Relaxed structures from a DFT study of these cases:
- the reaction Ru(C6H6)(chd) → Ru(C6H6)* + chd (with further changes of bonds; Ru(C6H6)(chd) = (benzene)(1,3-cyclohexadiene)ruthenium) on amorphous SiO2 with 4.1 OH per nm²
- the reaction O-H* + Ru(C6H6)(chd) → O-Ru(chd)(C6H6·H)* (Ru(C6H6)(chd) = (benzene)(1,3-cyclohexadiene)ruthenium) on amorphous SiO2 with 4.1 OH per nm²
- the reaction O-H* + Ru(C6H6)(chd) → O-Ru(C6H6)(chd·H)* (Ru(C6H6)(chd) = (benzene)(1,3-cyclohexadiene)ruthenium) on amorphous SiO2 with 4.1 OH per nm²
- (benzene)(1,3-cyclohexadiene)ruthenium adsorbed on amorphous SiO2 with 4.1 OH per nm²

They can include metastable forms and reference structures, such as a clean host or a free molecule. Learned potentials proposed many of the starting structures, and made any amorphous part.

A slab (H12O60Si29), relaxed in r2SCAN+rVV10 with the first 34 atoms held:
101
Lattice="12.0481 0 0 -0.1842 12.0409 0 0 0 32.5" pbc="T T F"
H 6.495 8.504 6
H 1.397 2.37 6.221
H 5.891 4.253 6.189
H 11.44 11.547 6.236
O 0.269 11.591 6.618
O 0.771 2.226 6.933
O 8.161 3.645 7.092
H 10.633 4.226 7.212
Si 6.606 3.958 7.436
Si 6.571 8.685 7.449
Si 0.771 0.764 7.654
O 7.192 10.182 7.744
H 2.94 4.14 7.884
Si 9.444 3.98 8.027
O 5.941 2.668 8.148
O 7.549 7.546 8.092
O 5.076 8.57 8.086
O 2.237 0.405 8.21
O 6.488 5.182 8.481
O 9.145 0.083 8.704
O 11.695 0.874 8.784
O 9.067 5.368 8.81
O 3.884 10.753 8.875
O 9.703 2.679 8.951
Si 7.654 6.183 8.968
Si 7.948 10.878 9.001
Si 3.326 0.06 9.347
Si 10.2 1.178 9.301
Si 4.285 9.267 9.312
O 8.806 9.659 9.647
O 2.968 8.441 9.835
O 6.863 11.426 10.101
O 5.329 9.28 10.562
O 2.308 11.819 10.685
Si 3.012 4.298 9.329
O 3.005 5.894 9.463
O 4.47 1.167 9.662
Si 5.363 2.519 9.667
O 4.383 3.752 9.985
O 1.808 3.589 10.152
O 7.335 6.407 10.545
Si 2.843 7.022 10.577
O 6.528 2.64 10.805
O 10.36 1.096 10.901
Si 9.192 9.477 11.218
O 1.403 6.788 11.287
O 10.682 9.993 11.496
O 11.738 3.279 11.553
O 4.128 7.033 11.581
O 9.055 3.197 11.749
Si 1.307 3.312 11.67
O 8.997 7.965 11.726
Si 7.11 11.504 11.703
Si 10.458 2.369 11.904
Si 4.957 8.404 11.911
O 7.978 0.877 12.001
Si 7.624 2.448 11.986
Si 7.655 7.084 11.973
Si 2.01 0.285 12.139
O 8.177 10.371 12.104
O 1.956 1.917 12.217
O 0.33 11.793 12.353
O 6.405 8 12.48
O 1.7 4.571 12.643
O 5.866 11.373 12.732
Si 1.173 6.115 12.754
Si 11.451 10.562 12.796
O 3.979 9.268 12.856
O 7.925 6.081 13.214
O 11.706 6.136 13.347
O 0.274 9.313 13.327
O 2.753 11.621 13.269
O 10.705 1.838 13.403
O 7.177 2.767 13.509
O 1.965 7.161 13.727
O 10.412 11.2 13.89
Si 3.367 10.28 13.961
Si 10.316 0.678 14.45
Si 1.177 8.447 14.369
Si 5.932 11.345 14.383
H 8.03 10.647 14.634
O 8.733 0.83 14.737
Si 8.186 6.584 14.75
Si 7.441 1.842 14.844
O 9.726 7.08 14.817
Si 11.242 6.552 14.878
O 2.29 9.492 14.889
O 7.14 10.366 14.879
O 4.567 10.713 14.936
O 6.213 0.798 14.961
H 7.167 8.636 15.081
O 7.18 7.69 15.313
O 0.131 7.785 15.414
H 11.121 4.453 15.715
O 11.224 0.983 15.751
O 7.971 5.314 15.765
O 11.46 5.329 15.908
H 7.708 3.711 15.962
O 7.56 2.76 16.14
H 11.177 0.408 16.516
H 7.652 5.614 16.623

A slab (H12O60Si29), relaxed in r2SCAN+rVV10 with the first 34 atoms held:
101
Lattice="12.0481 0 0 -0.1842 12.0409 0 0 0 32.5" pbc="T T F"
H 6.495 8.504 6
H 1.397 2.37 6.221
H 5.891 4.253 6.189
H 11.44 11.547 6.236
O 0.269 11.591 6.618
O 0.771 2.226 6.933
O 8.161 3.645 7.092
H 10.633 4.226 7.212
Si 6.606 3.958 7.436
Si 6.571 8.685 7.449
Si 0.771 0.764 7.654
O 7.192 10.182 7.744
H 2.94 4.14 7.884
Si 9.444 3.98 8.027
O 5.941 2.668 8.148
O 7.549 7.546 8.092
O 5.076 8.57 8.086
O 2.237 0.405 8.21
O 6.488 5.182 8.481
O 9.145 0.083 8.704
O 11.695 0.874 8.784
O 9.067 5.368 8.81
O 3.884 10.753 8.875
O 9.703 2.679 8.951
Si 7.654 6.183 8.968
Si 7.948 10.878 9.001
Si 3.326 0.06 9.347
Si 10.2 1.178 9.301
Si 4.285 9.267 9.312
O 8.806 9.659 9.647
O 2.968 8.441 9.835
O 6.863 11.426 10.101
O 5.329 9.28 10.562
O 2.308 11.819 10.685
Si 3.018 4.295 9.33
O 3.016 5.892 9.456
O 4.471 1.165 9.66
Si 5.368 2.514 9.67
O 4.387 3.747 9.988
O 1.81 3.597 10.158
O 7.321 6.419 10.536
Si 2.854 7.019 10.569
O 6.529 2.622 10.811
O 10.353 1.095 10.902
Si 9.197 9.472 11.215
O 1.41 6.782 11.275
O 11.73 3.278 11.549
O 10.684 9.992 11.497
O 4.136 7.028 11.576
Si 1.298 3.309 11.67
O 9.001 7.959 11.714
Si 7.108 11.491 11.705
O 9.043 3.181 11.775
Si 10.452 2.363 11.914
Si 4.961 8.401 11.91
O 7.968 0.861 12.033
Si 7.61 2.434 12.011
Si 7.655 7.082 11.966
Si 2.011 0.28 12.142
O 8.18 10.361 12.103
O 1.947 1.914 12.218
O 0.335 11.78 12.371
O 6.407 7.999 12.489
O 1.688 4.569 12.652
Si 1.18 6.12 12.742
O 5.865 11.323 12.726
O 3.964 9.255 12.847
Si 11.429 10.569 12.808
O 7.939 6.052 13.171
O 11.714 6.143 13.345
O 2.764 11.621 13.269
O 10.727 1.829 13.404
O 0.232 9.309 13.358
O 7.138 2.755 13.525
O 1.966 7.169 13.716
O 10.37 11.213 13.88
Si 3.371 10.276 13.956
Si 1.175 8.451 14.366
Si 5.954 11.278 14.378
Si 10.309 0.693 14.468
H 8.013 10.408 14.48
Si 8.234 6.464 14.731
O 8.752 0.926 14.807
Si 11.194 6.607 14.833
O 9.703 7.187 14.756
Si 7.393 1.847 14.877
O 2.282 9.498 14.883
O 7.137 10.261 14.854
O 4.575 10.673 14.936
O 6.232 0.727 14.952
H 7.029 8.347 15.132
O 7.109 7.409 15.364
O 0.151 7.757 15.421
O 8.342 5.116 15.634
O 11.272 0.939 15.746
O 11.108 5.318 15.831
H 11.837 4.701 15.912
H 9.249 4.934 15.932
H 7.545 3.697 16.069
O 7.331 2.751 16.186
H 11.219 0.342 16.493

A slab (H12O60Si29), relaxed in r2SCAN+rVV10 with the first 34 atoms held:
101
Lattice="12.0481 0 0 -0.1842 12.0409 0 0 0 32.5" pbc="T T F"
H 6.495 8.504 6
H 1.397 2.37 6.221
H 5.891 4.253 6.189
H 11.44 11.547 6.236
O 0.269 11.59 6.618
O 0.771 2.226 6.933
O 8.161 3.645 7.092
H 10.634 4.226 7.212
Si 6.606 3.958 7.436
Si 6.571 8.685 7.449
Si 0.771 0.764 7.654
O 7.192 10.182 7.744
H 2.94 4.14 7.884
Si 9.444 3.98 8.027
O 5.941 2.668 8.148
O 7.549 7.546 8.092
O 5.076 8.57 8.086
O 2.237 0.405 8.21
O 6.488 5.182 8.481
O 9.145 0.083 8.704
O 11.695 0.874 8.784
O 9.067 5.368 8.81
O 3.884 10.753 8.875
O 9.703 2.679 8.951
Si 7.654 6.183 8.968
Si 7.948 10.878 9
Si 3.326 0.06 9.346
Si 10.2 1.178 9.301
Si 4.285 9.267 9.312
O 8.806 9.659 9.647
O 2.968 8.441 9.835
O 6.863 11.426 10.101
O 5.329 9.28 10.562
O 2.308 11.819 10.685
Si 3.024 4.289 9.322
O 3.037 5.885 9.441
O 4.473 1.161 9.661
Si 5.363 2.513 9.662
O 4.39 3.745 9.992
O 1.818 3.558 10.123
O 7.34 6.414 10.54
Si 2.859 7.011 10.553
O 6.538 2.622 10.786
O 10.352 1.101 10.904
O 1.405 6.761 11.223
Si 9.171 9.487 11.224
O 11.76 3.268 11.544
O 10.641 10.048 11.515
Si 1.331 3.291 11.648
O 4.131 7.025 11.57
O 9.056 3.201 11.723
O 9.016 7.97 11.702
Si 7.085 11.51 11.707
Si 10.462 2.385 11.894
Si 4.979 8.381 11.914
Si 7.628 2.458 11.968
Si 7.698 7.062 11.977
Si 1.99 0.264 12.137
O 7.961 0.878 12.052
O 8.129 10.358 12.112
O 1.967 1.898 12.216
O 0.297 11.811 12.367
O 6.415 7.942 12.5
O 1.766 4.555 12.59
Si 1.185 6.082 12.683
O 5.821 11.396 12.715
Si 11.39 10.606 12.827
O 4.019 9.233 12.895
O 8.063 6.022 13.149
O 11.716 6.028 13.255
O 2.703 11.556 13.259
O 10.679 1.888 13.41
O 0.172 9.349 13.399
O 7.155 2.832 13.476
O 1.914 7.169 13.659
O 10.341 11.274 13.903
Si 3.329 10.231 13.97
Si 1.086 8.402 14.354
Si 5.87 11.379 14.368
Si 10.287 0.75 14.477
H 7.941 10.508 14.5
Si 8.352 6.447 14.717
Si 7.379 1.916 14.803
O 6.17 0.854 14.918
O 8.73 1.008 14.85
Si 11.44 6.193 14.878
O 8.332 8.055 14.871
O 2.239 9.425 14.876
O 7.068 10.429 14.901
O 4.5 10.763 14.941
H 7.511 8.553 14.958
O 9.869 6.02 15.104
O 0.033 7.643 15.339
H 11.965 4.167 15.691
O 0.214 5.08 15.719
O 7.281 5.767 15.699
O 11.226 1.014 15.77
H 7.221 4.803 15.764
O 7.357 2.992 16.021
H 11.436 0.285 16.355
H 7.55 2.693 16.911

A slab (C6H18O60RuSi29), relaxed in r2SCAN+rVV10 with the first 34 atoms held:
114
Lattice="12.0481 0 0 -0.1842 12.0409 0 0 0 32.5" pbc="T T F"
H 6.495 8.504 6
H 1.397 2.37 6.221
H 5.891 4.253 6.189
H 11.44 11.547 6.236
O 0.269 11.59 6.618
O 0.771 2.226 6.933
O 8.161 3.645 7.092
H 10.634 4.226 7.212
Si 6.606 3.958 7.436
Si 6.571 8.685 7.449
Si 0.771 0.764 7.654
O 7.192 10.182 7.744
H 2.94 4.14 7.884
Si 9.444 3.98 8.027
O 5.941 2.668 8.148
O 7.549 7.546 8.092
O 5.076 8.57 8.086
O 2.237 0.405 8.21
O 6.488 5.182 8.481
O 9.145 0.083 8.704
O 11.695 0.874 8.784
O 9.067 5.368 8.81
O 3.884 10.753 8.875
O 9.703 2.679 8.951
Si 7.654 6.183 8.968
Si 7.948 10.878 9
Si 3.326 0.06 9.346
Si 10.2 1.178 9.301
Si 4.285 9.267 9.312
O 8.806 9.659 9.647
O 2.968 8.441 9.835
O 6.863 11.426 10.101
O 5.329 9.28 10.562
O 2.308 11.819 10.685
Si 3.028 4.288 9.322
O 3.062 5.886 9.441
O 4.475 1.159 9.661
Si 5.37 2.51 9.667
O 4.386 3.736 9.996
O 1.809 3.577 10.123
O 7.338 6.417 10.545
Si 2.855 7.011 10.546
O 6.542 2.633 10.789
O 10.374 1.109 10.9
O 1.391 6.753 11.194
Si 9.157 9.48 11.228
O 10.635 10.028 11.499
Si 1.324 3.3 11.646
O 11.756 3.283 11.561
O 4.11 7.039 11.591
O 9.063 3.206 11.74
O 8.999 7.966 11.728
Si 7.093 11.521 11.712
Si 10.464 2.382 11.904
Si 4.969 8.398 11.912
O 8.006 0.879 11.978
Si 7.636 2.449 11.972
Si 7.682 7.054 11.993
Si 1.977 0.275 12.125
O 8.113 10.346 12.113
O 1.961 1.907 12.21
O 0.289 11.808 12.321
O 6.393 7.938 12.513
O 1.77 4.565 12.591
Si 1.166 6.085 12.656
Si 11.409 10.589 12.794
O 5.845 11.46 12.751
O 4.024 9.269 12.892
O 8.005 6.021 13.183
O 11.702 6.039 13.231
O 0.214 9.332 13.333
O 2.679 11.576 13.259
O 10.694 1.856 13.409
O 7.156 2.768 13.481
O 1.91 7.166 13.628
O 10.399 11.23 13.902
Si 3.318 10.263 13.966
H 4.305 6.229 14.076
Si 1.094 8.405 14.327
Si 5.863 11.437 14.409
Si 10.283 0.701 14.454
O 8.695 0.813 14.719
Si 7.459 1.898 14.844
Si 8.327 6.352 14.771
H 7.912 10.643 14.771
Si 11.438 6.197 14.857
H 5.457 8.328 14.85
H 7.515 8.529 14.89
O 2.245 9.422 14.865
O 6.996 10.391 14.938
O 4.473 10.816 14.941
O 6.195 0.882 15.011
O 8.272 7.95 15.03
O 9.879 6.001 15.102
C 4.285 6.506 15.123
O 0.04 7.646 15.313
C 4.947 7.698 15.562
H 11.898 4.195 15.73
H 3.006 4.834 15.683
O 0.233 5.075 15.678
O 7.418 5.429 15.72
O 11.176 1.018 15.769
H 7.636 3.829 15.969
C 3.544 5.701 16.04
O 7.774 2.851 16.073
Ru 5.611 5.729 16.525
H 11.025 0.509 16.567
H 5.601 4.146 16.787
C 5.076 7.938 16.919
H 5.691 8.758 17.268
C 3.65 5.965 17.422
C 4.514 7.004 17.851
H 3.201 5.297 18.143
H 4.716 7.119 18.909

A slab (C6H18O60RuSi29), relaxed in r2SCAN+rVV10 with the first 34 atoms held:
114
Lattice="12.0481 0 0 -0.1842 12.0409 0 0 0 32.5" pbc="T T F"
H 6.495 8.504 6
H 1.397 2.37 6.221
H 5.891 4.253 6.189
H 11.44 11.547 6.236
O 0.269 11.59 6.618
O 0.771 2.226 6.933
O 8.161 3.645 7.092
H 10.634 4.226 7.212
Si 6.606 3.958 7.436
Si 6.571 8.685 7.449
Si 0.771 0.764 7.654
O 7.192 10.182 7.744
H 2.94 4.14 7.884
Si 9.444 3.98 8.027
O 5.941 2.668 8.148
O 7.549 7.546 8.092
O 5.076 8.57 8.086
O 2.237 0.405 8.21
O 6.488 5.182 8.481
O 9.145 0.083 8.704
O 11.695 0.874 8.784
O 9.067 5.368 8.81
O 3.884 10.753 8.875
O 9.703 2.679 8.951
Si 7.654 6.183 8.968
Si 7.948 10.878 9
Si 3.326 0.06 9.346
Si 10.2 1.178 9.301
Si 4.285 9.267 9.312
O 8.806 9.659 9.647
O 2.968 8.441 9.835
O 6.863 11.426 10.101
O 5.329 9.28 10.562
O 2.308 11.819 10.685
Si 3.036 4.288 9.321
O 3.062 5.884 9.437
O 4.472 1.161 9.66
Si 5.369 2.506 9.664
O 4.397 3.741 10.002
O 1.824 3.562 10.117
O 7.336 6.42 10.54
Si 2.855 7.01 10.543
O 6.542 2.602 10.789
O 10.359 1.097 10.902
O 1.391 6.756 11.186
Si 9.158 9.475 11.229
O 11.757 3.268 11.523
O 10.62 10.052 11.527
Si 1.324 3.298 11.638
O 4.117 7.033 11.576
O 9.059 3.195 11.712
O 9.006 7.961 11.724
Si 7.082 11.506 11.708
Si 10.466 2.383 11.891
Si 4.972 8.39 11.912
O 7.99 0.858 12.039
Si 7.644 2.436 11.965
Si 7.688 7.047 11.993
Si 1.976 0.271 12.131
O 8.098 10.328 12.116
O 1.967 1.907 12.211
O 0.282 11.826 12.352
O 6.396 7.927 12.506
O 1.742 4.57 12.575
Si 1.162 6.098 12.655
O 5.817 11.413 12.717
Si 11.363 10.636 12.833
H 5.028 5.024 12.922
O 4.021 9.246 12.898
O 8.011 5.983 13.148
O 11.697 6.055 13.225
O 2.689 11.567 13.257
O 10.69 1.901 13.409
O 0.152 9.387 13.415
O 7.161 2.803 13.461
H 4.475 2.709 13.64
O 1.894 7.201 13.613
C 4.581 4.838 13.89
O 10.309 11.313 13.89
Si 3.322 10.246 13.969
C 4.266 3.548 14.292
Si 1.072 8.421 14.34
H 7.85 10.286 14.386
Si 5.87 11.382 14.374
Si 10.265 0.783 14.489
H 4.784 6.894 14.59
Si 7.347 1.942 14.841
C 4.432 5.899 14.839
Si 8.287 6.289 14.759
O 6.156 0.854 14.928
O 8.722 1.07 14.88
Si 11.428 6.206 14.852
O 2.242 9.423 14.87
O 7.046 10.412 14.902
O 4.484 10.785 14.942
O 8.117 7.89 14.989
O 9.866 6.054 15.069
H 7.274 8.32 15.152
O 0.04 7.644 15.328
C 3.773 3.297 15.612
H 11.945 4.175 15.652
O 0.214 5.081 15.671
O 7.459 5.317 15.689
O 11.242 1.042 15.755
H 3.634 2.276 15.944
H 7.697 3.877 15.985
Ru 5.545 4.485 15.955
O 7.227 2.96 16.095
C 3.802 5.693 16.094
C 3.472 4.365 16.487
H 11.115 0.529 16.555
H 3.671 6.52 16.778
H 3.082 4.168 17.475
H 5.899 4.735 17.492

A slab (H12O60Si29), relaxed in r2SCAN+rVV10 with the first 34 atoms held:
101
Lattice="12.0481 0 0 -0.1842 12.0409 0 0 0 32.5" pbc="T T F"
H 6.495 8.504 6
H 1.397 2.37 6.221
H 5.891 4.253 6.189
H 11.44 11.547 6.236
O 0.269 11.59 6.618
O 0.771 2.226 6.933
O 8.161 3.645 7.092
H 10.634 4.226 7.212
Si 6.606 3.958 7.436
Si 6.571 8.685 7.449
Si 0.771 0.764 7.654
O 7.192 10.182 7.744
H 2.94 4.14 7.884
Si 9.444 3.98 8.027
O 5.941 2.668 8.148
O 7.549 7.546 8.092
O 5.076 8.57 8.086
O 2.237 0.405 8.21
O 6.488 5.182 8.481
O 9.145 0.083 8.704
O 11.695 0.874 8.784
O 9.067 5.368 8.81
O 3.884 10.753 8.875
O 9.703 2.679 8.951
Si 7.654 6.183 8.968
Si 7.948 10.878 9
Si 3.326 0.06 9.346
Si 10.2 1.178 9.301
Si 4.285 9.267 9.312
O 8.806 9.659 9.647
O 2.968 8.441 9.835
O 6.863 11.426 10.101
O 5.329 9.28 10.562
O 2.308 11.819 10.685
Si 3.025 4.289 9.322
O 3.037 5.885 9.439
O 4.473 1.162 9.661
Si 5.363 2.513 9.662
O 4.39 3.745 9.992
O 1.818 3.559 10.124
O 7.341 6.415 10.54
Si 2.859 7.011 10.552
O 6.54 2.621 10.784
O 10.351 1.1 10.904
O 1.405 6.759 11.223
Si 9.171 9.487 11.224
O 11.76 3.267 11.544
O 10.641 10.048 11.514
Si 1.332 3.29 11.649
O 4.132 7.024 11.569
O 9.056 3.2 11.726
O 9.017 7.97 11.702
Si 7.084 11.51 11.706
Si 10.463 2.384 11.896
Si 4.979 8.381 11.914
Si 7.629 2.457 11.967
Si 7.698 7.063 11.978
Si 1.99 0.264 12.137
O 7.961 0.877 12.052
O 8.128 10.357 12.113
O 1.967 1.897 12.217
O 0.298 11.81 12.368
O 6.415 7.943 12.499
O 1.766 4.555 12.592
Si 1.185 6.081 12.683
O 5.82 11.394 12.714
Si 11.39 10.606 12.827
O 4.017 9.233 12.894
O 8.062 6.023 13.15
O 11.716 6.028 13.255
O 2.705 11.557 13.259
O 10.682 1.886 13.411
O 0.17 9.348 13.397
O 7.151 2.833 13.474
O 1.914 7.17 13.659
O 10.339 11.274 13.901
Si 3.329 10.231 13.97
Si 1.085 8.402 14.353
Si 5.87 11.376 14.366
Si 10.283 0.748 14.477
H 7.93 10.476 14.456
Si 8.351 6.447 14.719
O 8.726 1.013 14.846
Si 7.373 1.917 14.801
O 6.167 0.851 14.917
Si 11.44 6.193 14.878
O 8.33 8.055 14.871
O 2.238 9.425 14.875
O 7.072 10.428 14.895
O 4.501 10.76 14.942
H 7.51 8.55 14.983
O 9.869 6.02 15.104
O 0.034 7.642 15.339
H 11.968 4.168 15.692
O 0.216 5.081 15.718
O 7.281 5.767 15.701
O 11.218 1.009 15.773
H 7.222 4.802 15.767
O 7.345 2.993 16.019
H 11.431 0.277 16.353
H 7.488 2.684 16.916

A slab (C6H18O60RuSi29), relaxed in r2SCAN+rVV10 with the first 34 atoms held:
114
Lattice="12.0481 0 0 -0.1842 12.0409 0 0 0 32.5" pbc="T T F"
H 6.495 8.504 6
H 1.397 2.37 6.221
H 5.891 4.253 6.189
H 11.44 11.547 6.236
O 0.269 11.591 6.618
O 0.771 2.226 6.933
O 8.161 3.645 7.092
H 10.633 4.226 7.212
Si 6.606 3.958 7.436
Si 6.571 8.685 7.449
Si 0.771 0.764 7.654
O 7.192 10.182 7.744
H 2.94 4.14 7.884
Si 9.444 3.98 8.027
O 5.941 2.668 8.148
O 7.549 7.546 8.092
O 5.076 8.57 8.086
O 2.237 0.405 8.21
O 6.488 5.182 8.481
O 9.145 0.083 8.704
O 11.695 0.874 8.784
O 9.067 5.368 8.81
O 3.884 10.753 8.875
O 9.703 2.679 8.951
Si 7.654 6.183 8.968
Si 7.948 10.878 9.001
Si 3.326 0.06 9.347
Si 10.2 1.178 9.301
Si 4.285 9.267 9.312
O 8.806 9.659 9.647
O 2.968 8.441 9.835
O 6.863 11.426 10.101
O 5.329 9.28 10.562
O 2.308 11.819 10.685
Si 3.003 4.291 9.327
O 2.98 5.885 9.456
O 4.471 1.168 9.662
Si 5.359 2.522 9.672
O 4.383 3.759 9.981
O 1.806 3.558 10.137
O 7.347 6.405 10.548
Si 2.837 7.019 10.567
O 6.501 2.636 10.847
O 10.313 1.068 10.903
Si 9.204 9.479 11.211
O 1.392 6.803 11.27
O 11.711 3.237 11.502
O 4.141 7.019 11.544
O 10.694 9.995 11.482
Si 1.278 3.291 11.65
O 9.01 7.973 11.721
Si 7.099 11.484 11.703
O 9.033 3.176 11.751
Si 10.437 2.346 11.9
Si 4.963 8.384 11.9
Si 7.606 2.445 12.019
Si 7.677 7.078 11.977
Si 2.011 0.272 12.145
O 7.917 0.865 12.081
O 8.195 10.38 12.099
O 1.926 1.901 12.211
O 0.335 11.772 12.374
O 6.411 7.981 12.48
O 1.619 4.566 12.603
H 4.51 4.711 12.551
Si 1.14 6.117 12.727
O 5.848 11.286 12.71
O 3.962 9.228 12.845
Si 11.444 10.547 12.799
O 8.019 6.085 13.203
O 11.677 6.157 13.328
O 2.765 11.6 13.268
O 10.694 1.818 13.394
O 0.235 9.291 13.35
H 4.12 2.434 13.625
O 7.248 2.763 13.588
C 4.355 4.595 13.618
O 1.94 7.149 13.707
O 10.386 11.185 13.881
Si 3.357 10.242 13.953
H 4.766 6.68 14.22
C 4.089 3.318 14.259
Si 1.151 8.417 14.373
Si 5.943 11.246 14.356
Si 10.37 0.666 14.467
C 4.504 5.676 14.531
H 8.057 10.54 14.517
Si 8.171 6.486 14.779
O 7.179 10.295 14.833
O 6.253 0.697 14.928
O 8.814 0.866 14.871
Si 7.453 1.754 14.886
Ru 5.876 4.214 14.916
Si 11.286 6.441 14.909
O 2.269 9.47 14.88
O 4.578 10.637 14.928
O 9.736 6.824 15.011
H 7.225 8.591 15.075
O 7.231 7.652 15.333
C 3.178 3.298 15.415
O 0.122 7.736 15.423
H 2.444 2.507 15.546
O 11.365 0.923 15.711
O 11.554 5.135 15.818
O 7.787 5.224 15.783
H 0.397 4.765 15.863
C 4.365 5.305 15.931
O 7.35 2.689 16.2
H 8.005 3.396 16.3
C 3.324 4.32 16.281
H 11.453 0.259 16.397
H 7.311 5.558 16.556
H 4.587 6.083 16.659
H 2.727 4.425 17.183

A slab (C6H18O60RuSi29), relaxed in r2SCAN+rVV10 with the first 34 atoms held:
114
Lattice="12.0481 0 0 -0.1842 12.0409 0 0 0 32.5" pbc="T T F"
H 6.495 8.504 6
H 1.397 2.37 6.221
H 5.891 4.253 6.189
H 11.44 11.547 6.236
O 0.269 11.59 6.618
O 0.771 2.226 6.933
O 8.161 3.645 7.092
H 10.634 4.226 7.212
Si 6.606 3.958 7.436
Si 6.571 8.685 7.449
Si 0.771 0.764 7.654
O 7.192 10.182 7.744
H 2.94 4.14 7.884
Si 9.444 3.98 8.027
O 5.941 2.668 8.148
O 7.549 7.546 8.092
O 5.076 8.57 8.086
O 2.237 0.405 8.21
O 6.488 5.182 8.481
O 9.145 0.083 8.704
O 11.695 0.874 8.784
O 9.067 5.368 8.81
O 3.884 10.753 8.875
O 9.703 2.679 8.951
Si 7.654 6.183 8.968
Si 7.948 10.878 9.001
Si 3.326 0.06 9.347
Si 10.2 1.178 9.301
Si 4.285 9.267 9.312
O 8.806 9.659 9.647
O 2.968 8.441 9.835
O 6.863 11.426 10.101
O 5.329 9.28 10.562
O 2.308 11.819 10.685
Si 3.046 4.293 9.33
O 3.062 5.892 9.456
O 4.469 1.161 9.66
Si 5.382 2.5 9.663
O 4.405 3.736 10
O 1.831 3.609 10.157
O 7.324 6.415 10.54
Si 2.858 7.016 10.563
O 6.594 2.586 10.728
O 10.409 1.13 10.898
O 1.402 6.762 11.242
Si 9.173 9.477 11.225
O 11.744 3.337 11.534
O 10.641 10.03 11.549
O 4.117 7.043 11.6
Si 1.309 3.329 11.664
O 9.004 7.955 11.72
Si 7.117 11.517 11.707
O 9.059 3.192 11.806
O 8.074 0.849 11.942
Si 10.482 2.399 11.913
Si 4.965 8.407 11.913
Si 7.631 2.402 11.971
Si 7.659 7.078 11.967
Si 2.005 0.286 12.139
O 8.117 10.322 12.11
O 1.94 1.922 12.216
O 0.338 11.777 12.4
O 6.402 7.976 12.498
O 1.727 4.583 12.653
Si 1.187 6.127 12.722
O 5.892 11.463 12.768
O 4.01 9.288 12.865
Si 11.368 10.63 12.862
O 7.946 6.056 13.185
O 11.731 6.113 13.348
O 2.77 11.643 13.271
O 10.822 1.879 13.399
O 6.968 2.689 13.387
O 0.129 9.364 13.478
O 1.949 7.229 13.659
O 10.31 11.33 13.901
H 4.361 3.928 14.022
Si 3.394 10.305 13.961
Si 1.15 8.473 14.374
Si 5.974 11.392 14.424
Si 10.212 0.828 14.471
H 8.031 10.517 14.513
O 8.681 1.219 14.67
Si 8.239 6.45 14.74
H 5.042 6.204 14.775
O 9.737 7.068 14.832
Si 11.244 6.521 14.862
O 2.287 9.513 14.866
O 7.151 10.343 14.871
O 4.585 10.741 14.944
Si 7.256 2.1 14.964
O 6.243 0.793 15.102
C 4.501 4.132 15.075
H 7.148 8.414 15.127
O 7.186 7.476 15.379
O 0.189 7.691 15.439
C 4.881 5.425 15.509
O 8.187 5.067 15.636
H 4.19 2.075 15.746
O 11.171 5.21 15.825
O 10.995 0.977 15.888
H 11.892 4.577 15.857
H 9.033 4.708 15.946
H 11.745 0.403 16.047
C 4.408 3.092 16.042
Ru 6.357 3.917 16.122
O 7.781 2.45 16.689
C 4.959 5.752 16.905
H 5.194 6.769 17.19
H 7.515 1.818 17.366
C 4.739 3.396 17.395
C 4.873 4.753 17.854
H 4.768 2.585 18.116
H 4.992 4.968 18.908
